Relaxed structures: R-3m As(0001) on Fm-3m SrF2(111)

9 cells of As(0001) on 7 of SrF2(111), with [2-1-10] along [2-31]; the film is strained by −4.4% and −4.4% in the plane and +9.2% along its normal. The learned potential PET-MAD placed the film on the substrate, for up to three pairs of terminations. DFT then relaxed up to 6 Å on each side of the interface, with the rest of the substrate held and the rest of the film rigid, and the same atoms of each slab alone.

The interface (As72F84Sr42), relaxed in r2SCAN+rVV10:
198
Lattice="-2.0414 10.6073 0 -8.1655 -7.0715 0 0 0 50.4" pbc="T T F"
F -6.12 -3.534 7.541
F -8.161 0.002 7.541
F -4.078 0.002 7.541
F -10.203 3.538 7.541
F -6.12 3.538 7.541
F -2.037 3.538 7.541
F -4.078 7.074 7.541
Sr -8.164 -2.358 8.356
Sr -4.081 -2.358 8.356
Sr -6.122 1.178 8.356
Sr -2.039 1.178 8.356
Sr -8.164 4.714 8.356
Sr -4.081 4.714 8.356
Sr -2.039 8.249 8.356
F -8.162 -4.715 9.195
F -6.12 -1.179 9.195
F -2.038 -1.179 9.195
F -8.162 2.357 9.195
F -4.079 2.357 9.195
F -6.12 5.893 9.195
F -2.038 5.893 9.195
F -8.164 -2.356 10.833
F -4.081 -2.356 10.833
F -6.123 1.18 10.833
F -2.04 1.18 10.833
F -8.164 4.716 10.833
F -4.081 4.716 10.833
F -2.04 8.252 10.833
Sr -8.168 -4.714 11.672
Sr -6.126 -1.178 11.672
Sr -2.043 -1.178 11.672
Sr -8.168 2.357 11.672
Sr -4.085 2.357 11.672
Sr -6.126 5.893 11.672
Sr -2.043 5.893 11.672
F -6.124 -3.536 12.509
F -8.165 0 12.509
F -4.083 0 12.509
F 0 0 12.509
F -6.124 3.536 12.509
F -2.041 3.536 12.509
F -4.083 7.072 12.509
F -8.165 -4.714 14.176
F -6.124 -1.179 14.176
F -2.041 -1.179 14.176
F -8.165 2.357 14.176
F -4.083 2.357 14.176
F -6.124 5.893 14.176
F -2.041 5.893 14.176
Sr -6.124 -3.536 15.009
Sr -8.165 0 15.009
Sr -4.083 0 15.009
Sr 0 0 15.009
Sr -6.124 3.536 15.009
Sr -2.041 3.536 15.009
Sr -4.083 7.072 15.009
F -8.165 -2.357 15.843
F -4.083 -2.357 15.843
F -6.124 1.179 15.843
F -2.041 1.179 15.843
F -8.165 4.714 15.843
F -4.083 4.714 15.843
F -2.041 8.25 15.843
F -6.124 -3.536 17.509
F -8.165 0 17.509
F -4.083 0 17.509
F 0 0 17.509
F -6.124 3.536 17.509
F -2.041 3.536 17.509
F -4.083 7.072 17.509
Sr -8.165 -2.357 18.343
Sr -4.083 -2.357 18.343
Sr -6.124 1.179 18.343
Sr -2.041 1.179 18.343
Sr -8.165 4.714 18.343
Sr -4.083 4.714 18.343
Sr -2.041 8.25 18.343
F -8.165 -4.714 19.176
F -6.124 -1.179 19.176
F -2.041 -1.179 19.176
F -8.165 2.357 19.176
F -4.083 2.357 19.176
F -6.124 5.893 19.176
F -2.041 5.893 19.176
F -8.165 -2.357 20.843
F -4.083 -2.357 20.843
F -6.124 1.179 20.843
F -2.041 1.179 20.843
F -8.165 4.714 20.843
F -4.083 4.714 20.843
F -2.041 8.25 20.843
Sr -8.166 -4.715 21.68
Sr -6.125 -1.179 21.678
Sr -2.042 -1.181 21.68
Sr -8.165 2.357 21.678
Sr -4.083 2.356 21.678
Sr -6.123 5.893 21.68
Sr -2.043 5.894 21.68
F -6.124 -3.536 22.519
F -8.167 -0.001 22.517
F -4.083 -0.002 22.518
F -6.124 3.536 22.517
F -2.042 3.535 22.519
F -4.083 7.071 22.52
F -2.041 10.606 22.519
F -8.166 -4.715 24.157
F -6.124 -1.179 24.152
F -2.037 -1.194 24.153
F -8.164 2.355 24.152
F -4.086 2.357 24.152
F -6.115 5.902 24.153
F -2.056 5.893 24.153
Sr -6.123 -3.53 24.994
Sr -8.167 0.004 24.999
Sr -4.088 -0.006 24.998
Sr -10.202 3.529 24.993
Sr -6.118 3.532 24.999
Sr -2.049 3.533 24.993
Sr -4.083 7.07 25.006
F -8.189 -2.345 25.76
F -4.083 -2.35 25.809
F -6.124 1.176 25.8
F -2.043 1.152 25.752
F -8.144 4.727 25.755
F -4.094 4.709 25.812
F -2.03 8.242 25.807
As -4.716 -0.435 28.669
As -8.13 0.724 28.668
As -5.411 3.096 28.665
As -2.64 5.446 28.654
As -6.104 6.596 28.652
As -3.382 9.023 28.663
As -7.421 -2.846 28.76
As -1.976 1.955 28.771
As -8.86 4.268 28.766
As -5.349 -2.411 30.047
As -6.09 1.126 30.014
As -6.77 4.646 30.047
As -4.043 7.013 29.974
As -8.793 -1.231 30.052
As -2.697 -0.046 30.061
As -9.516 2.25 30.059
As -3.394 3.532 30.052
As -8.126 -4.768 30.179
As -6.095 -4.393 33.111
As -3.371 -2.038 33.112
As -6.776 -0.86 33.111
As -0.652 0.317 33.112
As -4.054 1.499 33.111
As -7.459 2.678 33.111
As -1.334 3.856 33.111
As -4.736 5.037 33.111
As -2.016 7.39 33.111
As -7.46 -2.832 34.454
As -4.739 -0.475 34.454
As -8.141 0.703 34.454
As -2.017 1.882 34.454
As -5.419 3.06 34.454
As -8.821 4.239 34.454
As -2.697 5.418 34.454
As -6.099 6.596 34.454
As -3.378 8.953 34.454
As -8.14 -4.796 37.025
As -5.418 -2.439 37.025
As -8.821 -1.26 37.025
As -2.697 -0.082 37.025
As -6.099 1.097 37.025
As -9.501 2.275 37.025
As -3.377 3.454 37.025
As -6.779 4.632 37.025
As -4.058 6.99 37.025
As -6.1 -4.403 38.368
As -3.378 -2.046 38.368
As -6.78 -0.867 38.368
As -0.656 0.311 38.368
As -4.058 1.49 38.368
As -7.461 2.669 38.368
As -1.337 3.847 38.368
As -4.739 5.026 38.368
As -2.017 7.383 38.368
As -7.46 -2.828 41.487
As -4.738 -0.47 41.487
As -8.14 0.708 41.487
As -2.016 1.887 41.487
As -5.419 3.065 41.487
As -8.821 4.244 41.487
As -2.697 5.423 41.487
As -6.099 6.601 41.487
As -3.377 8.958 41.487
As -8.142 -4.791 42.846
As -5.42 -2.434 42.846
As -8.822 -1.256 42.846
As -2.698 -0.077 42.846
As -6.1 1.101 42.846
As -9.502 2.28 42.846
As -3.378 3.459 42.846
As -6.781 4.637 42.846
As -4.059 6.994 42.846

The strained slab of R-3m As(0001) alone (As72), relaxed in r2SCAN+rVV10:
72
Lattice="-2.0414 10.6073 0 -8.1655 -7.0715 0 0 0 28" pbc="T T F"
As -7.452 -2.809 6.893
As -4.73 -0.453 6.894
As -8.131 0.726 6.893
As -2.007 1.904 6.894
As -5.409 3.083 6.893
As -8.811 4.263 6.894
As -2.687 5.441 6.894
As -6.089 6.62 6.893
As -3.368 8.976 6.893
As -8.131 -4.775 8.254
As -5.41 -2.419 8.253
As -8.812 -1.239 8.253
As -2.688 -0.062 8.252
As -6.09 1.117 8.252
As -9.492 2.297 8.252
As -3.368 3.475 8.252
As -6.769 4.655 8.252
As -4.048 7.011 8.253
As -6.093 -4.384 11.372
As -3.371 -2.027 11.372
As -6.774 -0.848 11.372
As -0.65 0.33 11.372
As -4.052 1.509 11.372
As -7.455 2.688 11.372
As -1.33 3.866 11.372
As -4.733 5.045 11.372
As -2.011 7.402 11.372
As -7.455 -2.813 12.715
As -4.733 -0.456 12.715
As -8.135 0.723 12.715
As -2.011 1.901 12.715
As -5.413 3.08 12.715
As -8.815 4.259 12.715
As -2.691 5.437 12.715
As -6.094 6.616 12.715
As -3.372 8.973 12.715
As -8.134 -4.777 15.285
As -5.413 -2.42 15.285
As -8.815 -1.241 15.285
As -2.691 -0.062 15.285
As -6.093 1.116 15.285
As -9.495 2.295 15.285
As -3.371 3.473 15.285
As -6.774 4.652 15.285
As -4.052 7.009 15.285
As -6.094 -4.383 16.629
As -3.372 -2.026 16.629
As -6.774 -0.848 16.629
As -0.65 0.331 16.629
As -4.053 1.51 16.629
As -7.455 2.688 16.629
As -1.331 3.867 16.629
As -4.733 5.045 16.629
As -2.011 7.402 16.629
As -7.454 -2.808 19.748
As -4.732 -0.451 19.748
As -8.135 0.728 19.748
As -2.011 1.906 19.748
As -5.413 3.085 19.748
As -8.815 4.264 19.748
As -2.691 5.442 19.748
As -6.093 6.621 19.748
As -3.372 8.978 19.748
As -8.136 -4.772 21.107
As -5.414 -2.415 21.107
As -8.816 -1.236 21.107
As -2.692 -0.058 21.107
As -6.095 1.121 21.107
As -9.497 2.3 21.107
As -3.373 3.478 21.107
As -6.775 4.657 21.107
As -4.053 7.014 21.107
